Relaxed structures from a DFT study of interstitial H at the Σ3 (112)[1-10] symmetric tilt grain boundary in fluorite CoSi2

They can include metastable forms and reference structures, such as a clean host or a free molecule. Learned potentials proposed many of the starting structures, and made any amorphous part.

A periodic cell (Co66HSi132), relaxed in r2SCAN with the first 27 atoms held:
199
Lattice="11.276 0 0 0 9.2068 0 0 0 24.1439" pbc="T T T"
Si 0.94 2.665 0.966
Si 4.698 2.665 0.966
Si 8.457 2.665 0.966
Co 0.94 4.941 1.145
Co 4.698 4.941 1.145
Co 8.457 4.941 1.145
Si 0.94 7.253 1.174
Si 4.698 7.253 1.174
Si 8.457 7.253 1.174
Si 0.94 2.049 22.768
Si 4.698 2.049 22.768
Si 8.457 2.049 22.768
Si 0.94 6.707 22.861
Si 4.698 6.707 22.861
Si 8.457 6.707 22.861
Co 0.94 4.336 22.952
Co 4.698 4.336 22.952
Co 8.457 4.336 22.952
Si 2.819 5.311 23.992
Si 6.578 5.311 23.992
Si 10.336 5.311 23.992
Co 2.819 7.699 24.004
Co 6.578 7.699 24.004
Co 10.336 7.699 24.004
Si 2.819 0.884 24.141
Si 6.578 0.884 24.141
Si 10.336 0.884 24.141
Co 2.819 1.848 2
Co 6.578 1.85 2.001
Co 10.336 1.848 2
Si 2.818 8.72 2.093
Si 6.577 8.72 2.092
Si 10.335 8.719 2.093
Si 2.82 4.171 2.207
Si 6.578 4.173 2.209
Si 10.336 4.17 2.206
Si 0.939 1.123 3.188
Si 4.699 1.125 3.19
Si 8.456 1.126 3.191
Co 0.938 8.044 3.245
Co 4.698 8.047 3.246
Co 8.454 8.047 3.245
Si 0.939 5.707 3.267
Si 4.699 5.709 3.268
Si 8.455 5.709 3.268
Si 2.821 2.613 4.253
Si 6.58 2.615 4.254
Si 10.336 2.612 4.252
Co 2.821 4.928 4.345
Co 6.578 4.93 4.35
Co 10.334 4.927 4.344
Si 2.818 7.237 4.338
Si 6.576 7.241 4.345
Si 10.333 7.236 4.338
Co 0.94 1.862 5.351
Co 4.702 1.868 5.354
Co 8.459 1.867 5.357
Si 0.939 4.161 5.41
Si 4.7 4.167 5.423
Si 8.458 4.167 5.423
Si 0.938 8.766 5.415
Si 4.7 8.769 5.417
Si 8.453 8.769 5.416
Si 2.822 1.092 6.441
Si 10.337 1.093 6.447
Si 6.579 1.099 6.452
Si 2.82 5.694 6.509
Si 6.577 5.698 6.515
Si 10.334 5.693 6.508
Co 2.819 7.995 6.505
Co 6.577 8.002 6.516
Co 10.329 7.996 6.502
Si 0.941 2.616 7.533
Si 4.702 2.626 7.538
Si 8.463 2.626 7.541
Co 0.94 4.917 7.59
Co 4.698 4.934 7.606
Co 8.457 4.933 7.607
Si 0.934 7.214 7.572
Si 4.697 7.231 7.598
Si 8.454 7.228 7.6
Co 2.824 1.845 8.617
Co 10.342 1.847 8.63
Co 6.584 1.858 8.631
Si 2.807 8.747 8.646
Si 10.324 8.746 8.644
Si 2.818 4.148 8.667
Si 10.338 4.144 8.667
Si 6.577 4.154 8.676
Si 6.574 8.759 8.656
Si 0.943 1.049 9.645
Si 4.704 1.086 9.677
Si 8.461 1.08 9.676
Si 0.934 5.595 9.75
Si 4.695 5.618 9.766
Si 8.462 5.609 9.769
Co 0.909 7.955 9.774
Co 4.686 8.007 9.818
Co 8.45 7.999 9.823
Si 2.804 7.139 10.671
Si 10.326 7.122 10.686
Si 6.57 7.152 10.691
Si 2.848 2.515 10.761
Si 6.597 2.5 10.798
Si 10.368 2.468 10.8
Co 10.351 4.83 10.886
Co 2.809 4.862 10.882
Co 6.576 4.871 10.886
H 2.152 0.402 11.904
Si 4.679 3.927 11.931
Si 8.453 3.908 11.922
Co 1.055 1.459 11.957
Co 8.502 1.536 11.96
Co 4.735 1.574 11.957
Si 0.948 3.861 11.967
Si 0.956 8.31 12.023
Si 4.71 8.367 12.041
Si 8.465 8.351 12.049
Si 2.81 6.61 13.033
Si 6.57 6.569 13.039
Si 10.324 6.553 13.046
Co 6.569 4.29 13.225
Co 10.322 4.283 13.237
Si 6.612 1.98 13.26
Si 10.39 1.972 13.255
Si 2.867 2.068 13.287
Co 2.816 4.353 13.255
Co 0.921 7.395 14.065
Co 4.693 7.403 14.062
Co 8.447 7.381 14.067
Si 0.927 0.502 14.219
Si 4.703 0.526 14.155
Si 8.466 0.507 14.168
Si 0.919 5.064 14.292
Si 4.706 5.075 14.293
Si 8.446 5.055 14.287
Co 2.821 1.194 15.319
Co 6.579 1.176 15.327
Co 10.329 1.18 15.336
Si 6.574 3.513 15.347
Si 2.814 8.112 15.261
Si 6.575 8.104 15.265
Si 10.324 8.101 15.267
Si 2.814 3.537 15.363
Si 10.33 3.514 15.354
Si 0.933 6.609 16.324
Si 4.694 6.615 16.321
Si 8.452 6.605 16.325
Si 0.937 1.983 16.427
Si 4.702 1.985 16.426
Si 8.453 1.98 16.43
Co 0.931 4.294 16.43
Co 4.7 4.298 16.429
Co 8.45 4.291 16.427
Co 2.814 7.35 17.421
Co 6.573 7.346 17.426
Co 10.331 7.347 17.427
Si 2.818 0.446 17.488
Si 6.577 0.443 17.493
Si 10.332 0.443 17.498
Si 2.816 5.049 17.502
Si 6.576 5.046 17.504
Si 10.329 5.046 17.503
Si 0.936 8.111 18.519
Si 4.694 8.111 18.518
Si 8.453 8.111 18.52
Co 0.939 1.207 18.593
Co 4.696 1.207 18.593
Co 8.453 1.206 18.598
Si 0.936 3.509 18.587
Si 4.697 3.508 18.586
Si 8.455 3.506 18.586
Si 2.818 6.567 19.599
Si 6.577 6.566 19.603
Si 10.336 6.565 19.602
Si 2.817 1.968 19.684
Si 6.574 1.968 19.685
Si 10.335 1.967 19.685
Co 2.817 4.26 19.677
Co 6.576 4.259 19.679
Co 10.333 4.258 19.679
Si 0.94 0.435 20.728
Si 4.699 0.435 20.728
Si 8.457 0.434 20.73
Si 0.938 5.042 20.742
Si 4.696 5.043 20.742
Si 8.455 5.042 20.743
Co 0.941 7.334 20.687
Co 4.699 7.334 20.687
Co 8.457 7.333 20.689
Si 2.82 8.106 21.719
Si 6.578 8.105 21.719
Si 10.338 8.105 21.719
Si 2.819 3.575 21.835
Si 6.578 3.575 21.836
Si 10.337 3.574 21.836
Co 2.819 1.177 21.91
Co 6.577 1.177 21.91
Co 10.337 1.177 21.911

A periodic cell (Co66HSi132), relaxed in r2SCAN with the first 27 atoms held:
199
Lattice="11.276 0 0 0 9.2068 0 0 0 24.1439" pbc="T T T"
Si 0.94 2.665 0.966
Si 4.698 2.665 0.966
Si 8.457 2.665 0.966
Co 0.94 4.941 1.145
Co 4.698 4.941 1.145
Co 8.457 4.941 1.145
Si 0.94 7.253 1.174
Si 4.698 7.253 1.174
Si 8.457 7.253 1.174
Si 0.94 2.049 22.768
Si 4.698 2.049 22.768
Si 8.457 2.049 22.768
Si 0.94 6.707 22.861
Si 4.698 6.707 22.861
Si 8.457 6.707 22.861
Co 0.94 4.336 22.952
Co 4.698 4.336 22.952
Co 8.457 4.336 22.952
Si 2.819 5.311 23.992
Si 6.578 5.311 23.992
Si 10.336 5.311 23.992
Co 2.819 7.699 24.004
Co 6.578 7.699 24.004
Co 10.336 7.699 24.004
Si 2.819 0.884 24.141
Si 6.578 0.884 24.141
Si 10.336 0.884 24.141
Co 2.819 1.851 2.003
Co 6.576 1.851 2.004
Co 10.338 1.851 2.004
Si 2.818 8.723 2.094
Si 6.577 8.723 2.093
Si 10.335 8.723 2.093
Si 2.819 4.175 2.208
Si 6.578 4.175 2.208
Si 10.337 4.176 2.208
Si 0.94 1.133 3.201
Si 4.695 1.133 3.201
Si 8.456 1.135 3.196
Co 0.937 8.054 3.249
Co 4.697 8.054 3.249
Co 8.455 8.055 3.248
Si 0.939 5.718 3.267
Si 4.698 5.718 3.267
Si 8.457 5.718 3.267
Si 2.819 2.625 4.259
Si 6.574 2.624 4.259
Si 10.339 2.624 4.259
Co 2.819 4.941 4.344
Co 6.577 4.941 4.343
Co 10.336 4.941 4.343
Si 2.817 7.251 4.345
Si 6.577 7.254 4.349
Si 10.334 7.254 4.349
Co 0.946 1.881 5.368
Co 4.692 1.881 5.368
Co 8.457 1.884 5.361
Si 0.94 4.178 5.418
Si 4.698 4.178 5.417
Si 8.457 4.187 5.416
Si 0.938 8.785 5.422
Si 4.7 8.786 5.422
Si 8.457 8.787 5.419
Si 2.818 1.119 6.485
Si 6.572 1.119 6.458
Si 10.34 1.119 6.458
Si 2.818 5.717 6.509
Si 6.574 5.722 6.503
Si 10.338 5.722 6.503
Co 2.818 8.021 6.513
Co 6.582 8.022 6.521
Co 10.331 8.023 6.521
Si 8.454 2.666 7.529
Si 0.953 2.639 7.56
Si 4.679 2.639 7.56
Co 0.936 4.948 7.589
Co 4.701 4.948 7.588
Co 8.456 4.976 7.589
Si 0.939 7.252 7.595
Si 4.697 7.252 7.595
Si 8.456 7.276 7.627
Co 6.562 1.888 8.632
Co 10.346 1.889 8.632
Co 2.816 1.865 8.693
Si 2.818 4.167 8.655
Si 6.584 4.181 8.656
Si 10.328 4.181 8.656
Si 2.816 8.784 8.66
Si 6.561 8.79 8.663
Si 10.347 8.79 8.663
Si 8.454 1.134 9.604
Si 0.901 5.652 9.735
Si 4.731 5.651 9.734
Si 8.454 5.71 9.728
Si 0.93 1.099 9.775
Si 4.703 1.098 9.775
Co 0.93 8.008 9.816
Co 4.701 8.008 9.816
Co 8.453 8.096 9.877
Si 2.816 7.119 10.613
Si 6.563 7.181 10.724
Si 10.345 7.182 10.725
Si 6.594 2.528 10.8
Si 10.313 2.529 10.8
Co 2.816 4.901 10.839
Si 2.814 2.544 10.858
Co 6.639 4.889 10.861
Co 10.269 4.89 10.861
Si 0.931 4.07 11.788
Si 4.702 4.07 11.787
Co 8.454 1.375 11.899
Co 0.867 1.766 12.035
Co 4.761 1.767 12.034
Si 8.454 3.81 11.966
Si 1.171 8.531 12.011
Si 4.458 8.532 12.011
Si 8.454 8.249 12.109
H 2.815 8.955 12.131
Si 2.816 6.471 13.007
Si 6.566 6.484 13.04
Si 10.34 6.485 13.04
Co 2.819 4.192 13.168
Co 6.518 4.185 13.188
Co 10.393 4.184 13.188
Si 2.813 1.927 13.284
Si 6.684 1.897 13.262
Si 10.221 1.897 13.263
Co 0.951 7.382 14.005
Co 4.68 7.382 14.005
Co 8.453 7.275 14.093
Si 8.453 0.392 14.203
Si 0.907 0.491 14.186
Si 4.724 0.491 14.185
Si 8.455 4.974 14.247
Si 0.962 5.049 14.254
Si 4.672 5.049 14.254
Si 6.562 8.042 15.24
Si 10.346 8.042 15.24
Si 2.816 8.062 15.236
Co 2.815 1.13 15.33
Co 6.596 1.126 15.339
Co 10.312 1.126 15.339
Si 2.817 3.476 15.326
Si 6.574 3.466 15.338
Si 10.335 3.467 15.338
Si 8.455 6.55 16.329
Si 0.938 6.581 16.288
Si 4.696 6.581 16.289
Si 0.931 1.944 16.421
Si 4.701 1.944 16.421
Si 8.454 1.938 16.441
Co 8.454 4.243 16.397
Co 0.943 4.264 16.389
Co 4.691 4.263 16.39
Co 2.817 7.313 17.401
Co 6.57 7.311 17.412
Co 10.34 7.312 17.411
Si 2.818 0.414 17.497
Si 6.579 0.407 17.504
Si 10.334 0.408 17.504
Si 2.817 5.014 17.485
Si 6.575 5.007 17.48
Si 10.334 5.007 17.48
Si 0.942 8.084 18.508
Si 4.692 8.084 18.508
Si 8.455 8.078 18.508
Co 0.937 1.184 18.592
Co 4.698 1.184 18.592
Co 8.455 1.178 18.605
Si 0.939 3.488 18.564
Si 4.697 3.488 18.564
Si 8.456 3.484 18.572
Si 2.819 6.549 19.588
Si 6.577 6.545 19.593
Si 10.338 6.545 19.593
Si 6.576 1.948 19.684
Si 10.335 1.948 19.684
Si 2.817 1.951 19.678
Co 2.818 4.242 19.666
Co 6.575 4.24 19.667
Co 10.337 4.239 19.667
Si 0.941 0.422 20.729
Si 4.699 0.422 20.729
Si 8.458 0.418 20.735
Si 0.939 5.027 20.733
Si 4.698 5.027 20.733
Si 8.456 5.024 20.733
Co 0.942 7.319 20.68
Co 4.699 7.32 20.68
Co 8.458 7.315 20.681
Si 2.821 8.094 21.713
Si 6.579 8.092 21.713
Si 10.338 8.092 21.713
Si 2.82 3.569 21.83
Si 6.577 3.568 21.832
Si 10.337 3.568 21.831
Co 2.82 1.17 21.91
Co 6.578 1.168 21.913
Co 10.337 1.167 21.913

A periodic cell (Co66HSi132), relaxed in r2SCAN with the first 27 atoms held:
199
Lattice="11.276 0 0 0 9.2068 0 0 0 24.1439" pbc="T T T"
Si 0.94 2.665 0.966
Si 4.698 2.665 0.966
Si 8.457 2.665 0.966
Co 0.94 4.941 1.145
Co 4.698 4.941 1.145
Co 8.457 4.941 1.145
Si 0.94 7.253 1.174
Si 4.698 7.253 1.174
Si 8.457 7.253 1.174
Si 0.94 2.049 22.768
Si 4.698 2.049 22.768
Si 8.457 2.049 22.768
Si 0.94 6.707 22.861
Si 4.698 6.707 22.861
Si 8.457 6.707 22.861
Co 0.94 4.336 22.952
Co 4.698 4.336 22.952
Co 8.457 4.336 22.952
Si 2.819 5.311 23.992
Si 6.578 5.311 23.992
Si 10.336 5.311 23.992
Co 2.819 7.699 24.004
Co 6.578 7.699 24.004
Co 10.336 7.699 24.004
Si 2.819 0.884 24.141
Si 6.578 0.884 24.141
Si 10.336 0.884 24.141
Co 2.819 1.849 1.997
Co 6.577 1.848 1.997
Co 10.337 1.848 1.996
Si 2.818 8.719 2.094
Si 6.576 8.719 2.093
Si 10.336 8.718 2.093
Si 2.819 4.172 2.205
Si 6.577 4.172 2.203
Si 10.337 4.171 2.202
Si 0.94 1.121 3.181
Si 4.697 1.123 3.184
Si 8.456 1.121 3.176
Co 0.939 8.045 3.246
Co 4.697 8.046 3.247
Co 8.455 8.045 3.245
Si 0.94 5.709 3.267
Si 4.696 5.71 3.266
Si 8.455 5.708 3.267
Si 2.819 2.614 4.246
Si 6.574 2.613 4.246
Si 10.337 2.611 4.245
Co 2.82 4.929 4.345
Co 6.574 4.928 4.341
Co 10.336 4.925 4.34
Si 2.818 7.24 4.347
Si 6.575 7.239 4.346
Si 10.335 7.237 4.343
Co 0.943 1.86 5.34
Co 4.696 1.864 5.345
Co 8.455 1.857 5.335
Si 0.941 4.162 5.409
Si 4.697 4.166 5.419
Si 8.455 4.16 5.402
Si 0.94 8.76 5.42
Si 4.699 8.763 5.42
Si 8.456 8.758 5.419
Si 2.819 1.091 6.436
Si 6.575 1.088 6.424
Si 10.337 1.081 6.413
Si 2.82 5.695 6.508
Si 6.567 5.694 6.504
Si 10.335 5.691 6.501
Co 2.82 7.996 6.521
Co 6.578 7.992 6.522
Co 10.335 7.986 6.519
Si 0.942 2.623 7.517
Si 4.69 2.629 7.523
Si 8.451 2.626 7.506
Co 0.941 4.931 7.59
Co 4.695 4.934 7.607
Co 8.447 4.934 7.58
Si 0.94 7.223 7.607
Si 4.697 7.226 7.612
Si 8.456 7.228 7.616
Co 2.817 1.848 8.611
Co 6.571 1.844 8.59
Co 10.335 1.829 8.573
Si 10.331 4.125 8.613
Si 2.815 4.145 8.667
Si 6.576 4.138 8.658
Si 2.818 8.744 8.662
Si 6.575 8.742 8.661
Si 10.337 8.731 8.66
Si 0.938 1.073 9.635
Si 4.693 1.076 9.64
Si 8.454 1.079 9.599
Si 8.443 5.608 9.735
Si 0.932 5.596 9.758
Si 4.699 5.596 9.775
Co 0.939 7.996 9.841
Co 4.702 7.999 9.846
Co 8.457 8.017 9.868
Si 10.337 2.44 10.733
Si 2.819 7.128 10.703
Si 6.577 7.115 10.712
Si 10.345 7.126 10.725
Si 2.809 2.479 10.781
Si 6.562 2.453 10.754
Co 10.313 4.785 10.797
Co 2.808 4.843 10.881
Co 6.59 4.819 10.876
Co 8.461 1.431 11.89
Co 0.928 1.507 11.925
Co 4.703 1.5 11.925
Si 0.895 3.868 11.943
Si 4.696 3.872 11.94
Si 8.43 3.744 11.972
H 9.613 5.3 12.142
Si 0.964 8.334 12.068
Si 4.698 8.319 12.071
Si 8.448 8.275 12.095
Si 2.823 6.572 13.061
Si 6.579 6.561 13.071
Si 2.818 1.984 13.24
Si 6.59 1.98 13.231
Si 10.32 2.04 13.223
Co 2.801 4.296 13.223
Co 6.576 4.295 13.24
Si 10.37 6.708 13.185
Co 10.295 4.402 13.252
Co 0.976 7.426 14.11
Co 4.702 7.38 14.087
Co 8.447 7.389 14.124
Si 0.935 0.546 14.158
Si 4.699 0.511 14.159
Si 8.459 0.519 14.159
Si 0.941 5.082 14.289
Si 4.685 5.051 14.286
Si 8.408 5.062 14.342
Co 2.822 1.191 15.319
Co 6.578 1.184 15.314
Co 10.329 1.22 15.302
Si 2.812 3.521 15.344
Si 2.842 8.117 15.291
Si 6.566 8.107 15.289
Si 10.342 8.143 15.305
Si 6.57 3.511 15.356
Si 10.325 3.546 15.354
Si 0.944 6.616 16.345
Si 4.698 6.602 16.337
Si 0.94 1.992 16.419
Si 4.698 1.981 16.423
Si 8.45 1.985 16.427
Co 0.936 4.304 16.424
Co 4.691 4.29 16.427
Si 8.454 6.608 16.363
Co 8.444 4.29 16.453
Co 2.824 7.351 17.443
Co 6.571 7.35 17.446
Co 10.339 7.358 17.443
Si 2.819 0.45 17.488
Si 6.577 0.448 17.488
Si 10.335 0.46 17.48
Si 2.816 5.049 17.503
Si 6.565 5.048 17.511
Si 10.333 5.053 17.508
Si 0.942 8.12 18.527
Si 4.697 8.117 18.53
Si 8.456 8.116 18.529
Co 0.938 1.213 18.588
Co 4.698 1.21 18.592
Co 8.456 1.207 18.593
Si 0.938 3.514 18.582
Si 4.696 3.508 18.586
Si 8.455 3.506 18.599
Si 2.82 6.565 19.611
Si 6.577 6.564 19.614
Si 10.338 6.568 19.611
Si 2.817 1.969 19.682
Si 6.576 1.967 19.685
Si 10.336 1.97 19.683
Co 2.817 4.26 19.679
Co 6.573 4.258 19.685
Co 10.337 4.261 19.682
Si 0.94 0.438 20.725
Si 4.699 0.437 20.728
Si 8.459 0.436 20.729
Si 0.94 5.044 20.744
Si 4.695 5.043 20.745
Si 8.456 5.043 20.744
Co 0.942 7.337 20.692
Co 4.699 7.336 20.695
Co 8.458 7.334 20.693
Si 2.821 8.109 21.722
Si 6.58 8.107 21.722
Si 10.338 8.108 21.722
Si 2.819 3.575 21.836
Si 6.577 3.574 21.84
Si 10.337 3.575 21.838
Co 2.819 1.179 21.908
Co 6.578 1.177 21.911
Co 10.337 1.18 21.909

A periodic cell (Co66HSi132), relaxed in r2SCAN with the first 27 atoms held:
199
Lattice="11.276 0 0 0 9.2068 0 0 0 24.1439" pbc="T T T"
Si 0.94 2.665 0.966
Si 4.698 2.665 0.966
Si 8.457 2.665 0.966
Co 0.94 4.941 1.145
Co 4.698 4.941 1.145
Co 8.457 4.941 1.145
Si 0.94 7.253 1.174
Si 4.698 7.253 1.174
Si 8.457 7.253 1.174
Si 0.94 2.049 22.768
Si 4.698 2.049 22.768
Si 8.457 2.049 22.768
Si 0.94 6.707 22.861
Si 4.698 6.707 22.861
Si 8.457 6.707 22.861
Co 0.94 4.336 22.952
Co 4.698 4.336 22.952
Co 8.457 4.336 22.952
Si 2.819 5.311 23.992
Si 6.578 5.311 23.992
Si 10.336 5.311 23.992
Co 2.819 7.699 24.004
Co 6.578 7.699 24.004
Co 10.336 7.699 24.004
Si 2.819 0.884 24.141
Si 6.578 0.884 24.141
Si 10.336 0.884 24.141
Co 2.82 1.847 1.997
Co 6.578 1.849 1.997
Co 10.335 1.848 1.997
Si 2.818 8.718 2.093
Si 6.577 8.719 2.093
Si 10.335 8.719 2.093
Si 2.82 4.171 2.203
Si 6.578 4.172 2.205
Si 10.336 4.172 2.203
Si 0.938 1.121 3.176
Si 4.699 1.121 3.181
Si 8.455 1.123 3.184
Co 0.938 8.045 3.246
Co 4.697 8.045 3.246
Co 8.455 8.046 3.247
Si 0.938 5.708 3.267
Si 4.699 5.709 3.267
Si 8.455 5.71 3.266
Si 2.82 2.611 4.245
Si 6.578 2.614 4.246
Si 10.333 2.613 4.246
Co 2.819 4.925 4.34
Co 6.579 4.929 4.344
Co 10.333 4.928 4.341
Si 2.818 7.237 4.343
Si 6.576 7.24 4.347
Si 10.334 7.239 4.346
Co 0.938 1.857 5.335
Co 4.702 1.86 5.34
Co 8.455 1.864 5.345
Si 0.938 4.16 5.402
Si 4.7 4.162 5.409
Si 8.456 4.166 5.419
Si 0.939 8.758 5.419
Si 4.699 8.76 5.42
Si 8.457 8.763 5.421
Si 2.82 1.081 6.413
Si 6.577 1.091 6.436
Si 10.334 1.088 6.424
Si 2.818 5.691 6.501
Si 6.579 5.695 6.509
Si 10.326 5.694 6.504
Co 2.818 7.986 6.519
Co 6.579 7.995 6.522
Co 10.337 7.992 6.522
Si 0.934 2.626 7.506
Si 4.701 2.623 7.517
Si 8.449 2.629 7.523
Co 0.93 4.934 7.58
Co 4.7 4.931 7.591
Co 8.454 4.934 7.607
Si 0.939 7.228 7.616
Si 4.699 7.223 7.608
Si 8.456 7.226 7.612
Co 2.818 1.828 8.573
Co 6.575 1.848 8.61
Co 10.33 1.844 8.59
Si 2.814 4.125 8.612
Si 6.574 4.144 8.667
Si 10.335 4.138 8.658
Si 2.82 8.731 8.66
Si 6.577 8.744 8.663
Si 10.334 8.742 8.661
Si 0.937 1.079 9.599
Si 4.697 1.073 9.635
Si 8.453 1.075 9.64
Si 0.926 5.607 9.735
Si 4.691 5.595 9.758
Si 8.458 5.596 9.776
Co 4.698 7.997 9.842
Co 8.461 7.998 9.846
Co 0.94 8.016 9.868
Si 2.82 2.438 10.733
Si 2.828 7.125 10.725
Si 6.578 7.128 10.704
Si 10.336 7.115 10.713
Si 6.569 2.478 10.781
Si 10.322 2.453 10.754
Co 2.796 4.784 10.797
Co 6.567 4.843 10.881
Co 10.349 4.818 10.876
Co 0.945 1.43 11.89
Co 4.688 1.505 11.924
Co 8.462 1.5 11.924
Si 4.654 3.866 11.944
Si 8.455 3.871 11.938
Si 0.914 3.743 11.972
H 2.097 5.3 12.142
Si 0.932 8.274 12.095
Si 4.723 8.332 12.069
Si 8.457 8.318 12.071
Si 6.582 6.57 13.061
Si 10.339 6.559 13.07
Si 2.804 2.038 13.223
Si 6.577 1.982 13.239
Si 10.35 1.977 13.231
Co 6.561 4.294 13.223
Co 10.336 4.293 13.239
Si 2.854 6.707 13.185
Co 2.778 4.402 13.252
Co 0.93 7.388 14.124
Co 4.736 7.424 14.111
Co 8.462 7.378 14.087
Si 0.943 0.518 14.159
Si 4.694 0.544 14.158
Si 8.459 0.51 14.159
Si 8.445 5.048 14.286
Si 0.891 5.061 14.342
Si 4.701 5.08 14.289
Co 2.813 1.219 15.302
Co 6.581 1.189 15.319
Co 10.337 1.182 15.314
Si 6.572 3.519 15.344
Si 2.826 8.141 15.305
Si 6.602 8.116 15.291
Si 10.326 8.106 15.289
Si 2.809 3.545 15.354
Si 10.329 3.51 15.356
Si 4.703 6.615 16.345
Si 8.458 6.601 16.337
Si 0.933 1.984 16.427
Si 4.699 1.991 16.419
Si 8.457 1.98 16.423
Co 4.695 4.302 16.424
Co 8.45 4.289 16.427
Si 0.937 6.607 16.363
Co 0.928 4.289 16.453
Co 6.583 7.349 17.443
Co 10.331 7.349 17.446
Co 2.823 7.357 17.443
Si 6.578 0.448 17.488
Si 10.336 0.447 17.488
Si 2.819 0.459 17.48
Si 6.575 5.048 17.503
Si 10.325 5.047 17.511
Si 2.816 5.051 17.508
Si 0.939 8.115 18.528
Si 4.702 8.119 18.527
Si 8.457 8.116 18.53
Co 0.939 1.206 18.593
Co 4.697 1.212 18.588
Co 8.457 1.209 18.592
Si 0.938 3.505 18.599
Si 4.697 3.513 18.582
Si 8.455 3.507 18.586
Si 2.821 6.567 19.611
Si 6.579 6.564 19.611
Si 10.336 6.563 19.614
Si 2.819 1.969 19.683
Si 6.576 1.969 19.682
Si 10.335 1.967 19.685
Co 2.82 4.26 19.682
Co 6.576 4.259 19.679
Co 10.332 4.258 19.685
Si 0.941 0.435 20.729
Si 4.699 0.438 20.725
Si 8.458 0.436 20.728
Si 0.939 5.042 20.744
Si 4.699 5.044 20.744
Si 8.454 5.043 20.745
Co 0.941 7.334 20.693
Co 4.701 7.337 20.692
Co 8.458 7.335 20.694
Si 2.821 8.108 21.721
Si 6.579 8.108 21.722
Si 10.339 8.107 21.722
Si 2.82 3.575 21.838
Si 6.578 3.575 21.836
Si 10.336 3.574 21.84
Co 2.82 1.179 21.909
Co 6.578 1.179 21.908
Co 10.337 1.177 21.911
